Relaxed structures: Fm-3m TiC(100) on P-4m2 AlGaAs2(100) [zincblende (110)]

12 cells of TiC(100) on 5 of AlGaAs2(100), with [02-1] along [02-1]; the film is strained by +3.3% and −2.3% in the plane and +0.0% along its normal. The learned potential PET-MAD placed the film on the substrate, for up to three pairs of terminations. DFT then relaxed up to 6 Å on each side of the interface, with the rest of the substrate held and the rest of the film rigid, and the same atoms of each slab alone.

The interface (30 Al, 60 As, 72 C, 30 Ga and 72 Ti atoms), relaxed in r2SCAN+rVV10:
264
Lattice="-7.9918 5.6719 0 -3.9959 -11.3438 0 0 0 50.4" pbc="T T F"
As -5.997 -7.261 7.656
As -9.993 -1.589 7.656
As -5.997 -1.589 7.656
As -2.001 -1.589 7.656
As -5.997 4.082 7.656
Ga -7.995 -6.09 8.348
Ga -3.999 -6.09 8.348
Ga -7.995 -0.418 8.348
Ga -3.999 -0.418 8.348
Ga -7.995 5.254 8.348
Al -5.994 -8.497 9.787
Al -9.99 -2.825 9.787
Al -5.994 -2.825 9.787
Al -1.998 -2.825 9.787
Al -5.994 2.846 9.787
As -3.998 -9.912 9.905
As -7.994 -4.241 9.905
As -3.998 -4.24 9.905
As -7.994 1.431 9.905
As -3.998 1.431 9.905
As -5.991 -7.128 11.86
Ga -7.988 -5.69 11.903
Ga -3.992 -5.69 11.903
As -9.987 -1.456 11.86
As -5.991 -1.456 11.86
As -1.995 -1.456 11.86
Ga -7.988 -0.018 11.903
Ga -3.992 -0.018 11.903
As -5.991 4.216 11.86
Ga -7.988 5.654 11.903
As -3.996 -9.923 13.881
Al -5.994 -8.508 13.881
As -7.992 -4.251 13.881
As -3.996 -4.251 13.881
Al -9.99 -2.836 13.881
Al -5.994 -2.836 13.881
Al -1.998 -2.836 13.881
As -7.992 1.421 13.881
As -3.996 1.421 13.881
Al -5.994 2.836 13.881
As -5.994 -7.093 15.879
Ga -7.992 -5.672 15.879
Ga -3.996 -5.672 15.879
As -9.99 -1.421 15.879
As -5.994 -1.421 15.879
As -1.998 -1.421 15.879
Ga -7.992 0 15.879
Ga -3.996 0 15.879
Ga 0 0 15.879
As -5.994 4.251 15.879
As -3.996 -9.923 17.877
Al -5.994 -8.508 17.877
As -7.992 -4.251 17.877
As -3.996 -4.251 17.877
Al -9.99 -2.836 17.877
Al -5.994 -2.836 17.877
Al -1.998 -2.836 17.877
As -7.992 1.421 17.877
As -3.996 1.421 17.877
Al -5.994 2.836 17.877
As -5.994 -7.093 19.875
Ga -7.992 -5.672 19.875
Ga -3.996 -5.672 19.875
As -9.99 -1.421 19.875
As -5.994 -1.421 19.875
As -1.998 -1.421 19.875
Ga -7.992 0 19.875
Ga -3.996 0 19.875
Ga 0 0 19.875
As -5.994 4.251 19.875
As -3.996 -9.923 21.873
Al -5.994 -8.508 21.873
As -7.992 -4.251 21.873
As -3.996 -4.251 21.873
Al -9.99 -2.836 21.873
Al -5.994 -2.836 21.873
Al -1.998 -2.836 21.873
As -7.992 1.421 21.873
As -3.996 1.421 21.873
Al -5.994 2.836 21.873
As -5.994 -7.093 23.871
Ga -7.992 -5.672 23.871
Ga -3.996 -5.672 23.871
As -9.99 -1.421 23.871
As -5.994 -1.421 23.871
As -1.998 -1.421 23.871
Ga -7.992 0 23.871
Ga -3.996 0 23.871
Ga 0 0 23.871
As -5.994 4.251 23.871
As -7.956 1.56 25.674
Al -2.034 -2.86 25.848
As -4.033 -9.993 25.865
Al -5.98 -8.473 25.919
As -4.001 -4.281 25.89
As -8.064 -4.199 25.877
Al -5.992 -2.895 25.851
Al -10.089 -2.842 25.863
As -3.963 1.44 25.895
Al -5.926 2.926 25.974
Ga -7.986 -0.165 27.301
As -6.088 -6.877 27.835
As -10.042 -1.397 27.821
As -5.934 -1.435 27.797
Ga -3.882 -0.117 27.78
Ga -8.016 5.513 27.819
Ga -8.098 -5.525 27.937
Ga -4.016 -5.593 27.993
As -1.968 -1.616 27.954
As -5.949 4.199 28.154
As -7.818 1.152 29.272
As -4.253 -9.733 29.379
As -3.564 1.268 29.847
Al -5.963 -8.128 29.859
Al -1.647 -3.105 29.94
Al -10.364 -2.773 29.885
Al -5.807 2.268 29.943
As -4.244 -4.02 29.961
As -7.98 -3.605 29.97
Al -7.03 -1.149 29.969
C -5.821 -7.554 31.761
C -4.764 -4.704 31.819
C -2.859 0.942 31.782
C -8.891 2.888 31.834
C -8.826 -6.592 31.943
C -7.803 -3.804 31.942
C -10.766 -2.783 31.891
C -6.794 -0.948 31.891
C -5.872 1.981 31.936
Ti -4.736 -9.471 32.021
Ti -3.757 -6.572 32.042
C -11.792 -5.666 32.019
Ti -6.846 -5.69 32.032
C -3.82 -1.84 32.015
C -9.814 0.014 32.002
Ti -7.872 0.959 32.016
Ti -7.88 -8.443 32.078
Ti -9.813 -4.746 32.079
Ti -5.748 -2.808 32.059
Ti -8.839 -1.851 32.123
Ti -1.843 -0.923 32.085
Ti -4.811 0.007 32.053
Ti -6.857 3.855 32.107
Ti -2.817 -3.754 32.177
C -4.83 -9.423 34.098
C -7.815 -8.478 34.105
C -3.83 -6.595 34.082
C -6.802 -5.654 34.066
C -9.806 -4.697 34.115
C -5.814 -2.821 34.102
C -8.805 -1.873 34.13
C -1.836 -0.908 34.117
C -4.825 0.043 34.097
C -7.821 0.976 34.109
Ti -5.852 1.92 34.146
C -6.838 3.807 34.132
Ti -5.807 -7.552 34.155
Ti -8.825 -6.59 34.183
Ti -11.831 -5.64 34.178
Ti -4.816 -4.705 34.183
Ti -7.807 -3.764 34.154
C -2.829 -3.76 34.179
Ti -10.812 -2.813 34.167
Ti -3.823 -1.854 34.186
Ti -6.82 -0.915 34.164
Ti -9.803 0.031 34.192
Ti -2.836 0.989 34.186
Ti -8.823 2.863 34.192
Ti -4.816 -9.421 36.307
Ti -7.827 -8.478 36.304
C -5.821 -7.535 36.263
C -8.812 -6.59 36.275
Ti -3.82 -6.594 36.305
C -11.817 -5.637 36.291
Ti -6.821 -5.65 36.303
Ti -9.819 -4.7 36.303
C -4.825 -4.703 36.269
C -7.815 -3.76 36.272
Ti -2.823 -3.752 36.319
C -10.818 -2.808 36.274
Ti -5.821 -2.807 36.304
Ti -8.816 -1.866 36.304
C -3.832 -1.859 36.294
C -6.816 -0.919 36.274
Ti -1.829 -0.916 36.307
C -9.818 0.023 36.292
Ti -4.832 0.031 36.302
Ti -7.816 0.97 36.303
C -2.835 0.977 36.263
C -5.824 1.922 36.282
C -8.822 2.867 36.281
Ti -6.826 3.808 36.301
Ti -5.823 -7.533 38.444
Ti -8.819 -6.588 38.444
Ti -11.816 -5.643 38.444
Ti -4.824 -4.697 38.444
Ti -7.82 -3.752 38.444
Ti -10.817 -2.807 38.444
Ti -3.825 -1.862 38.444
Ti -6.821 -0.916 38.444
Ti -9.819 0.029 38.444
Ti -2.826 0.974 38.444
Ti -5.823 1.92 38.444
Ti -8.819 2.865 38.444
C -4.824 -9.426 38.452
C -7.82 -8.481 38.452
C -3.825 -6.59 38.452
C -6.821 -5.645 38.452
C -9.818 -4.7 38.452
C -2.825 -3.754 38.452
C -5.822 -2.809 38.452
C -8.819 -1.864 38.452
C -1.827 -0.918 38.452
C -4.824 0.027 38.452
C -7.82 0.972 38.452
C -6.821 3.808 38.452
Ti -4.823 -9.423 40.585
Ti -7.82 -8.478 40.585
C -5.825 -7.535 40.601
C -8.822 -6.59 40.601
Ti -3.824 -6.587 40.585
C -11.819 -5.645 40.601
Ti -6.821 -5.642 40.585
Ti -9.818 -4.697 40.585
C -4.826 -4.7 40.601
C -7.823 -3.754 40.601
Ti -2.825 -3.751 40.585
C -10.82 -2.809 40.601
Ti -5.822 -2.806 40.585
Ti -8.819 -1.861 40.585
C -3.827 -1.864 40.601
C -6.824 -0.918 40.601
Ti -1.826 -0.915 40.585
C -9.821 0.027 40.601
Ti -4.823 0.03 40.585
Ti -7.82 0.975 40.585
C -2.828 0.972 40.601
C -5.825 1.918 40.601
C -8.822 2.863 40.601
Ti -6.821 3.811 40.585
Ti -5.823 -7.534 42.67
Ti -8.82 -6.588 42.67
Ti -11.817 -5.643 42.67
Ti -4.824 -4.698 42.67
Ti -7.821 -3.752 42.67
Ti -10.818 -2.807 42.67
Ti -3.825 -1.862 42.67
Ti -6.822 -0.917 42.67
Ti -9.819 0.029 42.67
Ti -2.826 0.974 42.67
Ti -5.823 1.92 42.67
Ti -8.82 2.865 42.67
C -4.824 -9.425 42.768
C -7.821 -8.48 42.768
C -3.825 -6.589 42.768
C -6.822 -5.644 42.768
C -9.819 -4.699 42.768
C -2.826 -3.753 42.768
C -5.823 -2.808 42.768
C -8.82 -1.863 42.768
C -1.827 -0.917 42.768
C -4.824 0.028 42.768
C -7.821 0.973 42.768
C -6.822 3.809 42.768

The strained slab of Fm-3m TiC(100) alone (72 C and 72 Ti atoms), relaxed in r2SCAN+rVV10:
144
Lattice="-7.9918 5.6719 0 -3.9959 -11.3438 0 0 0 24" pbc="T T F"
C -5.825 -7.539 6.585
C -8.822 -6.594 6.585
C -11.819 -5.649 6.585
C -4.826 -4.704 6.585
C -7.823 -3.758 6.585
C -10.82 -2.813 6.585
C -3.827 -1.867 6.585
C -6.824 -0.922 6.585
C -9.821 0.023 6.585
C -2.828 0.968 6.585
C -5.825 1.914 6.585
C -8.822 2.859 6.585
Ti -4.825 -9.429 6.687
Ti -7.822 -8.484 6.686
Ti -3.826 -6.593 6.687
Ti -6.823 -5.648 6.687
Ti -9.82 -4.703 6.687
Ti -2.827 -3.757 6.687
Ti -5.824 -2.812 6.687
Ti -8.821 -1.867 6.687
Ti -1.828 -0.921 6.687
Ti -4.825 0.024 6.687
Ti -7.822 0.969 6.687
Ti -6.823 3.805 6.686
C -4.825 -9.43 8.756
C -7.822 -8.484 8.756
Ti -5.824 -7.539 8.786
Ti -8.821 -6.594 8.785
C -3.826 -6.594 8.756
Ti -11.818 -5.648 8.786
C -6.823 -5.648 8.756
C -9.82 -4.703 8.756
Ti -4.825 -4.703 8.786
Ti -7.822 -3.758 8.785
C -2.827 -3.758 8.756
Ti -10.819 -2.812 8.786
C -5.824 -2.813 8.756
C -8.821 -1.867 8.756
Ti -3.826 -1.867 8.786
Ti -6.823 -0.922 8.786
C -1.829 -0.922 8.756
Ti -9.82 0.024 8.786
C -4.825 0.023 8.756
C -7.822 0.969 8.756
Ti -2.828 0.969 8.786
Ti -5.824 1.914 8.786
Ti -8.821 2.86 8.786
C -6.823 3.805 8.756
Ti -4.825 -9.43 10.929
Ti -7.822 -8.485 10.929
C -5.824 -7.539 10.912
C -8.821 -6.594 10.912
Ti -3.826 -6.594 10.929
C -11.818 -5.649 10.912
Ti -6.823 -5.649 10.929
Ti -9.82 -4.703 10.929
C -4.825 -4.703 10.912
C -7.822 -3.758 10.912
Ti -2.827 -3.758 10.929
C -10.819 -2.813 10.912
Ti -5.824 -2.813 10.929
Ti -8.821 -1.867 10.929
C -3.826 -1.867 10.912
C -6.823 -0.922 10.912
Ti -1.828 -0.922 10.929
C -9.82 0.023 10.913
Ti -4.825 0.023 10.929
Ti -7.822 0.968 10.929
C -2.827 0.968 10.912
C -5.824 1.914 10.912
C -8.821 2.859 10.912
Ti -6.823 3.804 10.929
C -4.825 -9.431 13.085
C -7.822 -8.486 13.085
Ti -5.824 -7.539 13.077
Ti -8.821 -6.593 13.077
C -3.826 -6.595 13.085
C -6.823 -5.65 13.085
Ti -11.818 -5.648 13.077
C -9.82 -4.705 13.085
Ti -4.825 -4.703 13.077
Ti -7.822 -3.757 13.077
C -2.827 -3.759 13.085
Ti -10.819 -2.812 13.077
C -5.824 -2.814 13.085
C -8.821 -1.869 13.085
Ti -3.826 -1.867 13.077
Ti -6.823 -0.921 13.077
C -1.828 -0.923 13.085
Ti -9.82 0.024 13.077
C -4.825 0.022 13.085
C -7.822 0.967 13.085
Ti -2.827 0.969 13.077
Ti -5.824 1.915 13.077
Ti -8.821 2.86 13.077
C -6.823 3.803 13.085
Ti -4.824 -9.428 15.217
Ti -7.821 -8.483 15.217
C -5.826 -7.54 15.234
C -8.823 -6.595 15.234
Ti -3.825 -6.593 15.217
C -11.82 -5.65 15.234
Ti -6.822 -5.647 15.217
Ti -9.819 -4.702 15.217
C -4.827 -4.705 15.234
C -7.824 -3.759 15.234
Ti -2.826 -3.756 15.217
C -10.821 -2.814 15.234
Ti -5.823 -2.811 15.217
Ti -8.82 -1.866 15.217
C -3.828 -1.869 15.234
C -6.825 -0.923 15.234
Ti -1.827 -0.921 15.217
C -9.822 0.022 15.234
Ti -4.824 0.025 15.217
Ti -7.821 0.97 15.217
C -2.829 0.967 15.234
C -5.826 1.913 15.234
C -8.823 2.858 15.234
Ti -6.822 3.806 15.217
Ti -5.824 -7.539 17.302
Ti -8.821 -6.593 17.302
Ti -11.818 -5.648 17.302
Ti -4.825 -4.703 17.302
Ti -7.822 -3.758 17.302
Ti -10.819 -2.812 17.302
Ti -3.826 -1.867 17.302
Ti -6.823 -0.922 17.302
Ti -9.82 0.024 17.302
Ti -2.827 0.969 17.302
Ti -5.824 1.914 17.302
Ti -8.821 2.86 17.302
C -4.826 -9.431 17.401
C -7.823 -8.485 17.401
C -3.827 -6.595 17.401
C -6.824 -5.649 17.401
C -9.821 -4.704 17.401
C -2.828 -3.759 17.401
C -5.825 -2.813 17.401
C -8.822 -1.868 17.401
C -1.829 -0.923 17.401
C -4.826 0.023 17.401
C -7.823 0.968 17.401
C -6.824 3.804 17.401

The interface (30 Al, 60 As, 72 C, 30 Ga and 72 Ti atoms), relaxed in r2SCAN+rVV10:
264
Lattice="-7.9918 5.6719 0 -3.9959 -11.3438 0 0 0 50.4" pbc="T T F"
As -4.005 -10.103 7.651
As -8.001 -4.431 7.651
As -4.005 -4.431 7.651
As -8.001 1.241 7.651
As -4.005 1.241 7.651
Al -6.002 -8.917 8.309
Al -9.998 -3.245 8.309
Al -6.002 -3.245 8.309
Al -2.006 -3.245 8.309
Al -6.002 2.427 8.309
Ga -3.996 -11.322 9.799
Ga -7.992 -5.65 9.799
Ga -3.996 -5.65 9.799
Ga -7.992 0.022 9.799
Ga -3.996 0.022 9.799
As -9.991 -7.084 9.89
As -5.995 -7.084 9.89
As -9.991 -1.412 9.89
As -5.995 -1.412 9.89
As -1.999 -1.412 9.89
As -3.999 -9.939 11.865
Al -5.996 -8.516 11.891
As -7.995 -4.267 11.865
As -3.999 -4.267 11.865
Al -9.992 -2.844 11.891
Al -5.996 -2.844 11.891
Al -2 -2.844 11.891
As -7.995 1.404 11.865
As -3.999 1.405 11.865
Al -5.996 2.828 11.891
As -5.994 -7.093 13.876
Ga -7.992 -5.672 13.876
Ga -3.996 -5.672 13.876
As -9.99 -1.421 13.876
As -5.994 -1.421 13.876
As -1.998 -1.421 13.876
Ga -7.992 0 13.876
Ga -3.996 0 13.876
Ga 0 0 13.876
As -5.994 4.251 13.876
As -3.996 -9.923 15.874
Al -5.994 -8.508 15.874
As -7.992 -4.251 15.874
As -3.996 -4.251 15.874
Al -9.99 -2.836 15.874
Al -5.994 -2.836 15.874
Al -1.998 -2.836 15.874
As -7.992 1.421 15.874
As -3.996 1.421 15.874
Al -5.994 2.836 15.874
As -5.994 -7.093 17.872
Ga -7.992 -5.672 17.872
Ga -3.996 -5.672 17.872
As -9.99 -1.421 17.872
As -5.994 -1.421 17.872
As -1.998 -1.421 17.872
Ga -7.992 0 17.872
Ga -3.996 0 17.872
Ga 0 0 17.872
As -5.994 4.251 17.872
As -3.996 -9.923 19.87
Al -5.994 -8.508 19.87
As -7.992 -4.251 19.87
As -3.996 -4.251 19.87
Al -9.99 -2.836 19.87
Al -5.994 -2.836 19.87
Al -1.998 -2.836 19.87
As -7.992 1.421 19.87
As -3.996 1.421 19.87
Al -5.994 2.836 19.87
As -5.994 -7.093 21.868
Ga -7.992 -5.672 21.868
Ga -3.996 -5.672 21.868
As -9.99 -1.421 21.868
As -5.994 -1.421 21.868
As -1.998 -1.421 21.868
Ga -7.992 0 21.868
Ga -3.996 0 21.868
Ga 0 0 21.868
As -5.994 4.251 21.868
As -3.996 -9.923 23.866
Al -5.994 -8.508 23.866
As -7.992 -4.251 23.866
As -3.996 -4.251 23.866
Al -9.99 -2.836 23.866
Al -5.994 -2.836 23.866
Al -1.998 -2.836 23.866
As -7.992 1.421 23.866
As -3.996 1.421 23.866
Al -5.994 2.836 23.866
As -9.977 -1.357 25.738
Ga -8.031 -5.765 25.798
Ga -3.989 -5.678 25.844
As -5.963 -1.417 25.818
Ga -7.963 -0.015 25.845
Ga -4.014 -11.322 25.876
As -6 -7.103 25.937
As -1.996 -1.375 25.873
As -6.04 4.202 25.912
Ga -3.974 0.074 25.951
Al -6.051 -3.063 27.632
Al -9.95 -2.793 27.639
As -4.048 -9.702 27.764
As -8.135 -4.359 27.76
As -3.904 -4.215 27.785
Al -1.926 -2.826 27.821
Al -6.013 2.658 27.844
As -8.021 1.34 27.879
Al -6.043 -8.279 28.145
As -3.928 1.427 28.065
As -5.991 -1.691 29.482
As -9.796 -1.61 29.661
Ga -7.755 -0.173 29.818
Ga -4.194 -10.719 29.9
Ga -8.607 -5.518 29.902
Ga -3.289 -5.407 29.851
As -1.767 -1.325 29.863
Ga -4.091 -0.374 29.858
As -6.211 3.938 29.93
As -5.994 -6.264 30.031
C -4.316 -10.124 31.794
C -2.422 -4.486 31.777
C -1.377 -1.638 31.814
C -7.381 0.287 31.821
C -6.327 3.14 31.775
C -9.262 -5.315 31.888
C -4.341 -0.619 31.933
C -6.312 -6.388 31.993
Ti -10.279 -3.426 32.018
Ti -8.393 2.136 32.001
C -3.349 2.163 31.956
Ti -5.311 -8.244 32.074
Ti -8.28 -7.313 32.061
C -3.405 -7.294 32.078
Ti -7.305 -4.405 32.129
C -5.349 -3.51 32.051
C -8.283 -2.562 32.054
Ti -3.411 -2.6 32.058
Ti -6.356 -1.664 32.064
Ti -9.365 -0.688 32.088
Ti -2.391 0.312 32.077
Ti -5.313 1.237 32.058
Ti -7.291 5.032 32.088
Ti -4.4 -5.405 32.168
C -8.35 2.177 34.042
C -5.342 -8.249 34.123
C -8.341 -7.292 34.105
C -10.329 -3.507 34.108
C -3.344 -2.553 34.091
C -9.339 -0.653 34.139
C -2.335 0.277 34.103
C -5.359 1.23 34.078
C -7.336 5.006 34.105
Ti -4.321 -10.124 34.182
Ti -3.339 -7.292 34.187
Ti -6.339 -6.346 34.2
Ti -9.32 -5.379 34.164
C -4.347 -5.394 34.19
C -7.338 -4.458 34.151
Ti -2.36 -4.455 34.181
Ti -5.344 -3.496 34.209
Ti -8.337 -2.543 34.191
C -6.336 -1.589 34.151
Ti -1.362 -1.611 34.152
Ti -4.364 -0.664 34.165
Ti -7.353 0.278 34.16
Ti -3.333 2.173 34.181
Ti -6.345 3.125 34.165
C -4.34 -10.127 36.272
Ti -5.335 -8.232 36.31
Ti -8.343 -7.283 36.31
C -3.345 -7.291 36.307
C -6.343 -6.346 36.293
C -9.334 -5.393 36.281
Ti -4.341 -5.392 36.317
Ti -7.348 -4.447 36.317
C -2.344 -4.441 36.281
Ti -10.332 -3.502 36.307
C -5.34 -3.493 36.306
C -8.339 -2.553 36.301
Ti -3.341 -2.553 36.312
Ti -6.343 -1.609 36.312
C -1.352 -1.613 36.258
Ti -9.337 -0.662 36.314
C -4.34 -0.655 36.277
C -7.345 0.294 36.272
Ti -2.35 0.278 36.306
Ti -5.346 1.228 36.307
Ti -8.349 2.169 36.297
C -3.352 2.165 36.282
C -6.342 3.121 36.257
Ti -7.335 5.007 36.303
Ti -4.344 -10.117 38.449
Ti -3.345 -7.281 38.449
Ti -6.342 -6.335 38.449
Ti -9.339 -5.39 38.449
Ti -2.346 -4.445 38.449
Ti -5.343 -3.499 38.449
Ti -8.34 -2.554 38.449
Ti -1.347 -1.609 38.449
Ti -4.344 -0.663 38.449
Ti -7.341 0.282 38.449
Ti -3.345 2.172 38.449
Ti -6.342 3.118 38.449
C -5.343 -8.228 38.457
C -8.34 -7.283 38.457
C -4.344 -5.392 38.457
C -7.341 -4.447 38.457
C -10.338 -3.502 38.457
C -3.345 -2.556 38.457
C -6.342 -1.611 38.457
C -9.339 -0.666 38.457
C -2.346 0.28 38.457
C -5.343 1.225 38.457
C -8.34 2.17 38.457
C -7.341 5.006 38.457
C -4.346 -10.119 40.606
Ti -5.342 -8.225 40.589
Ti -8.339 -7.28 40.589
C -3.347 -7.283 40.606
C -6.344 -6.337 40.606
C -9.341 -5.392 40.606
Ti -4.343 -5.389 40.589
Ti -7.34 -4.444 40.589
C -2.348 -4.447 40.606
Ti -10.337 -3.499 40.589
C -5.345 -3.501 40.606
C -8.342 -2.556 40.606
Ti -3.344 -2.553 40.589
Ti -6.341 -1.608 40.589
C -1.349 -1.611 40.606
Ti -9.338 -0.663 40.589
C -4.346 -0.665 40.606
C -7.343 0.28 40.606
Ti -2.345 0.283 40.589
Ti -5.342 1.228 40.589
Ti -8.339 2.173 40.589
C -3.347 2.171 40.606
C -6.344 3.116 40.606
Ti -7.34 5.009 40.589
Ti -4.344 -10.117 42.674
Ti -3.345 -7.281 42.674
Ti -6.342 -6.336 42.674
Ti -9.339 -5.39 42.674
Ti -2.346 -4.445 42.674
Ti -5.343 -3.5 42.674
Ti -8.34 -2.554 42.674
Ti -1.347 -1.609 42.674
Ti -4.344 -0.664 42.674
Ti -7.341 0.282 42.674
Ti -3.345 2.172 42.674
Ti -6.342 3.118 42.674
C -5.344 -8.227 42.773
C -8.341 -7.282 42.773
C -4.345 -5.391 42.773
C -7.342 -4.446 42.773
C -10.339 -3.501 42.773
C -3.346 -2.555 42.773
C -6.343 -1.61 42.773
C -9.34 -0.665 42.773
C -2.347 0.281 42.773
C -5.344 1.226 42.773
C -8.341 2.171 42.773
C -7.342 5.007 42.773
